Relaxed structures: I4/mmm La2BiO2(101) on Fm-3m InTe(111)

4 cells of La2BiO2(101) on 7 of InTe(111), with [11-1] along [1-21]; the film is strained by +0.6% and −3.0% in the plane and +1.7% along its normal. The learned potential PET-MAD placed the film on the substrate, for up to three pairs of terminations. DFT then relaxed up to 6 Å on each side of the interface, with the rest of the substrate held and the rest of the film rigid, and the same atoms of each slab alone.

The interface (12 Bi, 28 In, 24 La, 24 O and 28 Te atoms), relaxed in r2SCAN+rVV10:
116
Lattice="0 7.5903 0 -15.3379 -3.7952 0 0 0 38.4" pbc="T T F"
In -15.332 -1.264 6.823
In -10.949 -1.264 6.823
In -6.567 -1.264 6.823
In -13.14 2.531 6.823
In -8.758 2.531 6.823
In -4.376 2.531 6.823
In -2.185 6.326 6.823
Te -13.146 -2.531 8.768
Te -10.955 1.264 8.768
Te -6.573 1.264 8.768
Te -2.19 1.264 8.768
Te -8.764 5.059 8.768
Te -4.381 5.059 8.768
Te 0.001 5.06 8.768
In -13.145 -0.003 10.569
In -8.763 -0.002 10.569
In -4.38 -0.002 10.569
In -15.336 3.793 10.569
In -10.954 3.793 10.569
In -6.572 3.793 10.569
In -2.189 3.793 10.569
Te -10.956 -1.265 12.395
Te -6.573 -1.265 12.395
Te -13.147 2.53 12.395
Te -8.764 2.53 12.395
Te -4.382 2.53 12.395
Te 0 2.53 12.395
Te -2.191 6.325 12.395
In -13.147 -2.53 14.184
In -10.956 1.265 14.184
In -6.573 1.265 14.184
In -2.191 1.265 14.184
In -8.764 5.06 14.184
In -4.382 5.06 14.184
In 0 5.06 14.184
Te -13.193 -0.019 15.848
Te -15.32 -3.764 15.857
Te -8.77 -0.076 15.918
Te -4.314 -0.037 15.877
Te -10.989 3.846 15.891
Te -6.558 3.844 15.925
Te -2.194 3.805 15.867
In -4.277 2.555 17.73
In -10.959 -1.355 17.838
In -15.263 -1.204 17.765
In -8.742 2.574 17.831
In -13.309 2.659 17.758
In -2.442 6.236 17.827
In -6.797 -1.531 17.964
Te -11.129 1.297 18.996
Te -6.437 1.058 19.082
Te -0.17 5.207 19.235
Te -2.101 1.174 19.266
Te -4.508 5.023 19.495
Te -13.196 -2.5 19.555
Te -8.915 5.127 19.786
O -13.651 0.667 21.719
O -6.184 2.788 21.748
O -2.25 3.658 21.678
O -9.836 1.647 21.805
La -4.001 2.248 21.79
La -0.091 3.038 21.819
La -11.521 0.092 21.986
La -7.71 1.128 22.077
La -14.147 2.479 23.089
La -2.671 5.417 23.095
La -10.338 3.458 23.152
La -6.568 4.51 23.161
O -11.967 1.858 23.509
O -4.347 3.878 23.473
O -0.471 4.738 23.452
O -8.166 2.873 23.586
Bi -5.2 0.073 24.422
Bi -1.465 0.98 24.394
Bi -13.121 -1.93 24.47
Bi -9.205 -0.941 24.552
O -14.043 1.961 25.412
O -6.369 3.883 25.446
O -2.533 4.839 25.402
O -10.216 2.904 25.453
La -4.166 3.211 25.736
La -0.337 4.141 25.746
La -11.841 1.272 25.796
La -7.999 2.231 25.821
La -14.47 3.662 27.097
La -10.636 4.611 27.097
La -6.801 5.559 27.097
La -2.967 6.508 27.097
O -12.258 2.964 27.371
O -8.424 3.913 27.371
O -4.589 4.862 27.371
O -0.754 5.811 27.371
Bi -13.293 -0.831 28.645
Bi -9.458 0.118 28.645
Bi -5.624 1.067 28.645
Bi -1.789 2.016 28.645
O -14.321 3.074 29.361
O -10.487 4.023 29.361
O -6.652 4.972 29.361
O -2.818 5.921 29.361
La -12.101 2.346 29.71
La -8.266 3.295 29.71
La -4.432 4.244 29.71
La -0.597 5.192 29.71
La -14.669 -3.189 31.256
La -10.835 -2.24 31.256
La -7 -1.292 31.256
La -3.166 -0.343 31.256
O -12.491 3.828 31.455
O -8.657 4.777 31.455
O -4.822 5.725 31.455
O -0.988 6.674 31.455
Bi -13.485 -0.042 31.573
Bi -9.651 0.906 31.573
Bi -5.816 1.855 31.573
Bi -1.982 2.804 31.573

The strained slab of I4/mmm La2BiO2(101) alone (12 Bi, 24 La and 24 O atoms), relaxed in r2SCAN+rVV10:
60
Lattice="0 7.5903 0 -15.3379 -3.7952 0 0 0 24" pbc="T T F"
O -13.748 0.738 7.03
O -9.911 1.689 7.025
O -6.073 2.64 7.027
O -2.24 3.588 7.031
La -11.574 0.187 7.43
La -7.737 1.139 7.427
La -3.901 2.084 7.438
La -0.069 3.03 7.438
La -14.179 2.458 8.692
La -10.344 3.406 8.686
La -6.509 4.354 8.688
La -2.672 5.305 8.693
O -11.976 1.787 8.979
O -8.141 2.735 8.977
O -4.304 3.681 8.983
O -0.47 4.63 8.986
Bi -12.963 -1.963 9.759
Bi -9.161 -1.019 9.755
Bi -5.365 -0.077 9.755
Bi -1.496 0.873 9.751
O -14.038 1.879 10.913
O -10.202 2.827 10.911
O -6.366 3.775 10.912
O -2.532 4.724 10.914
La -11.832 1.201 11.37
La -8 2.15 11.37
La -4.166 3.096 11.371
La -0.329 4.045 11.373
La -14.486 3.662 12.548
La -10.651 4.611 12.548
La -6.817 5.56 12.548
La -2.982 6.509 12.548
O -12.274 2.965 12.822
O -8.439 3.913 12.822
O -4.605 4.862 12.822
O -0.77 5.811 12.822
Bi -13.308 -0.83 14.096
Bi -9.474 0.119 14.096
Bi -5.639 1.067 14.096
Bi -1.805 2.016 14.096
O -14.337 3.075 14.813
O -10.502 4.024 14.813
O -6.668 4.973 14.813
O -2.833 5.921 14.813
La -12.117 2.346 15.162
La -8.282 3.295 15.162
La -4.448 4.244 15.162
La -0.613 5.193 15.162
La -14.685 -3.189 16.708
La -10.851 -2.24 16.708
La -7.016 -1.291 16.708
La -3.182 -0.342 16.708
O -12.507 3.828 16.907
O -8.672 4.777 16.907
O -4.838 5.726 16.907
O -1.003 6.675 16.907
Bi -13.501 -0.042 17.025
Bi -9.667 0.907 17.025
Bi -5.832 1.856 17.025
Bi -1.998 2.804 17.025

The interface (12 Bi, 28 In, 24 La, 24 O and 28 Te atoms), relaxed in r2SCAN+rVV10:
116
Lattice="0 7.5903 0 -15.3379 -3.7952 0 0 0 38.4" pbc="T T F"
Te -13.149 -2.545 6.994
Te -10.958 1.25 6.994
Te -6.576 1.25 6.994
Te -2.194 1.25 6.994
Te -8.767 5.045 6.994
Te -4.385 5.045 6.994
Te -0.003 5.045 6.994
In -13.147 -0.016 8.375
In -8.765 -0.016 8.375
In -4.383 -0.016 8.375
In -10.956 3.779 8.375
In -6.574 3.779 8.375
In -2.191 3.779 8.375
In 0 7.574 8.375
Te -10.957 -1.262 10.471
Te -6.575 -1.262 10.471
Te -13.148 2.533 10.471
Te -8.766 2.533 10.471
Te -4.384 2.534 10.471
Te -0.002 2.534 10.471
Te -2.193 6.329 10.471
In -13.147 -2.53 12.136
In -10.956 1.265 12.136
In -6.573 1.265 12.136
In -2.191 1.265 12.136
In -8.764 5.06 12.136
In -4.382 5.06 12.136
In 0 5.06 12.136
Te -13.147 0 13.925
Te -8.764 0 13.925
Te -4.382 0 13.925
Te 0 0 13.925
Te -10.956 3.795 13.925
Te -6.573 3.795 13.925
Te -2.191 3.795 13.925
In -15.306 -1.309 15.581
In -13.19 2.536 15.622
In -8.785 2.497 15.573
In -10.798 -1.35 15.794
In -4.335 2.55 15.854
In -2.322 6.337 15.889
In -6.468 -1.339 15.972
Te -15.319 1.042 17.426
Te -11.128 1.257 17.439
Te -6.893 1.474 17.546
Te -12.995 -2.502 17.798
Te -1.857 1.368 17.885
Te -8.749 5.218 18.065
Te -4.357 5.327 18.525
In -15.02 3.44 19.041
In -10.816 3.479 19.266
In -8.972 0.471 19.436
In -4.298 1.022 19.433
In -13.231 0.216 19.453
In -6.415 3.414 19.746
In -1.879 3.948 19.665
O -11.16 -1.496 21.399
O -7.196 -0.736 21.433
O -3.436 0.265 21.406
O -15.088 -2.375 21.486
La -9.002 -2.156 21.646
La -12.883 -2.932 21.657
La -5.116 6.236 21.841
La -1.259 -0.237 21.906
La -11.552 0.261 22.891
La -7.709 1.099 22.896
La -3.943 2.097 22.999
La -0.124 3.146 22.964
O -13.237 -1.286 23.278
O -9.359 -0.454 23.257
O -5.515 0.454 23.309
O -1.765 1.495 23.356
Bi -14.117 2.511 24.223
Bi -10.376 3.415 24.198
Bi -6.689 4.295 24.281
Bi -2.771 5.29 24.317
O -15.284 -1.271 25.243
O -11.436 -0.309 25.205
O -7.606 0.598 25.216
O -3.791 1.55 25.256
La -13.069 -1.931 25.571
La -9.246 -1.011 25.584
La -5.417 -0.091 25.645
La -1.569 0.881 25.649
La -11.879 1.378 26.901
La -8.044 2.327 26.901
La -4.21 3.276 26.901
La -0.376 4.225 26.901
O -13.501 -0.268 27.175
O -9.667 0.681 27.175
O -5.832 1.629 27.175
O -1.998 2.578 27.175
Bi -14.536 3.527 28.449
Bi -10.702 4.476 28.449
Bi -6.867 5.425 28.449
Bi -3.033 6.374 28.449
O -11.73 0.791 29.166
O -7.895 1.74 29.166
O -4.061 2.689 29.166
O -0.227 3.637 29.166
La -13.344 -0.886 29.515
La -9.51 0.062 29.515
La -5.675 1.011 29.515
La -1.841 1.96 29.515
La -12.078 2.118 31.06
La -8.244 3.066 31.06
La -4.409 4.015 31.06
La -0.575 4.964 31.06
O -13.735 0.595 31.259
O -9.9 1.544 31.259
O -6.066 2.493 31.259
O -2.231 3.442 31.259
Bi -14.729 -3.275 31.378
Bi -10.894 -2.326 31.378
Bi -7.06 -1.377 31.378
Bi -3.225 -0.428 31.378

The interface (12 Bi, 28 In, 24 La, 24 O and 28 Te atoms), relaxed in r2SCAN+rVV10:
116
Lattice="0 7.5903 0 -15.3379 -3.7952 0 0 0 40.32" pbc="T T F"
Te -13.149 -2.545 7.319
Te -10.958 1.25 7.319
Te -6.576 1.25 7.319
Te -2.194 1.25 7.319
Te -8.767 5.045 7.319
Te -4.385 5.045 7.319
Te -0.003 5.045 7.319
In -13.147 -0.016 8.701
In -8.765 -0.016 8.701
In -4.383 -0.016 8.701
In -10.956 3.779 8.701
In -6.574 3.779 8.701
In -2.191 3.779 8.701
In 0 7.574 8.701
Te -10.957 -1.262 10.796
Te -6.575 -1.262 10.796
Te -13.148 2.533 10.796
Te -8.766 2.533 10.796
Te -4.384 2.534 10.796
Te -0.002 2.534 10.796
Te -2.193 6.329 10.796
In -13.147 -2.53 12.462
In -10.956 1.265 12.462
In -6.573 1.265 12.462
In -2.191 1.265 12.462
In -8.764 5.06 12.462
In -4.382 5.06 12.462
In 0 5.06 12.462
Te -13.147 0 14.251
Te -8.764 0 14.251
Te -4.382 0 14.251
Te 0 0 14.251
Te -10.956 3.795 14.251
Te -6.573 3.795 14.251
Te -2.191 3.795 14.251
In -10.998 -1.322 16.039
In -6.676 -1.319 16.017
In -4.353 2.471 16.027
In -8.782 2.557 16.036
In -2.187 6.333 16.011
In -15.323 -1.325 16.059
In -13.136 2.553 16.056
Te -4.417 5.081 17.805
Te -10.902 1.146 17.85
Te -6.647 1.203 17.882
Te -8.805 4.99 17.872
Te -0.038 5.027 17.869
Te -13.15 -2.62 17.977
Te -2.309 1.302 17.984
In -6.638 3.719 19.32
In -2.265 3.838 19.455
In -13.164 0.085 19.59
In -11.094 3.513 19.614
In -4.451 -0.083 19.725
In -0.019 7.31 19.848
In -8.778 0.31 20.024
Bi -13.072 2.214 21.694
Bi -9.118 3.117 21.754
Bi -5.853 4.113 22.001
Bi -2.029 5.075 22.016
O -14.339 -1.662 22.848
O -10.56 -0.706 22.879
O -6.741 0.258 22.929
O -2.87 1.196 22.899
La -4.56 -0.32 23.15
La -0.707 0.627 23.125
La -12.175 -2.24 23.16
La -8.368 -1.281 23.169
La -14.814 0.097 24.318
La -10.977 1.052 24.368
La -7.151 1.973 24.431
La -3.317 2.925 24.375
O -12.612 -0.568 24.791
O -8.803 0.365 24.843
O -4.95 1.312 24.846
O -1.09 2.278 24.793
Bi -13.681 3.313 25.762
Bi -9.851 4.263 25.801
Bi -5.955 5.211 25.788
Bi -2.106 6.168 25.757
O -14.691 -0.41 26.748
O -10.869 0.523 26.771
O -7.021 1.442 26.804
O -3.177 2.414 26.779
La -12.487 -1.134 27.06
La -8.657 -0.21 27.091
La -4.798 0.746 27.087
La -0.962 1.719 27.055
La -15.131 1.311 28.282
La -11.297 2.26 28.282
La -7.462 3.208 28.282
La -3.628 4.157 28.282
O -12.923 0.614 28.724
O -9.088 1.563 28.724
O -5.254 2.511 28.724
O -1.419 3.46 28.724
Bi -13.985 -3.05 30.075
Bi -10.151 -2.102 30.075
Bi -6.316 -1.153 30.075
Bi -2.482 -0.204 30.075
O -14.996 0.742 30.667
O -11.162 1.691 30.667
O -7.327 2.64 30.667
O -3.493 3.588 30.667
La -12.789 0.058 30.953
La -8.954 1.007 30.953
La -5.12 1.955 30.953
La -1.285 2.904 30.953
La -11.55 3.23 32.237
La -7.716 4.179 32.237
La -3.881 5.128 32.237
La -0.047 6.077 32.237
O -13.212 1.726 32.666
O -9.377 2.675 32.666
O -5.543 3.623 32.666
O -1.708 4.572 32.666

The strained slab of I4/mmm La2BiO2(101) alone (12 Bi, 24 La and 24 O atoms), relaxed in r2SCAN+rVV10:
60
Lattice="0 7.5903 0 -15.3379 -3.7952 0 0 0 24" pbc="T T F"
Bi -14.141 2.151 6.663
Bi -1.785 5.184 6.707
Bi -9.952 3.21 7.001
Bi -5.976 4.248 7.029
O -10.911 -0.744 7.131
O -6.997 0.257 7.124
O -3.248 1.321 7.082
O -14.653 -1.617 7.156
La -1.059 0.808 7.211
La -8.697 -1.251 7.302
La -12.541 -2.295 7.386
La -4.808 -0.275 7.356
La -11.316 0.826 8.783
La -7.433 1.813 8.774
La -3.578 2.839 8.81
La -15.071 -0.107 8.886
O -12.873 -0.873 9.236
O -9.072 0.119 9.173
O -5.18 1.117 9.197
O -1.381 2.047 9.197
Bi -10.091 4.036 9.981
Bi -6.283 5.023 10
Bi -13.931 3.111 10.137
Bi -2.399 5.984 10.119
O -14.936 -0.723 11.222
O -11.115 0.263 11.174
O -7.287 1.229 11.164
O -3.449 2.185 11.171
La -8.909 -0.427 11.405
La -5.053 0.52 11.416
La -1.238 1.431 11.441
La -12.734 -1.419 11.475
La -11.552 2.011 12.644
La -7.718 2.96 12.644
La -3.883 3.909 12.644
La -0.049 4.857 12.644
O -13.178 0.365 13.086
O -9.344 1.314 13.086
O -5.509 2.262 13.086
O -1.675 3.211 13.086
Bi -14.241 -3.299 14.437
Bi -10.406 -2.35 14.437
Bi -6.572 -1.402 14.437
Bi -2.737 -0.453 14.437
O -15.252 0.493 15.029
O -11.417 1.442 15.029
O -7.583 2.391 15.029
O -3.748 3.34 15.029
La -13.044 -0.191 15.315
La -9.21 0.758 15.315
La -5.375 1.707 15.315
La -1.541 2.655 15.315
La -11.806 2.981 16.599
La -7.971 3.93 16.599
La -4.137 4.879 16.599
La -0.302 5.828 16.599
O -13.467 1.477 17.028
O -9.633 2.426 17.028
O -5.798 3.375 17.028
O -1.964 4.323 17.028
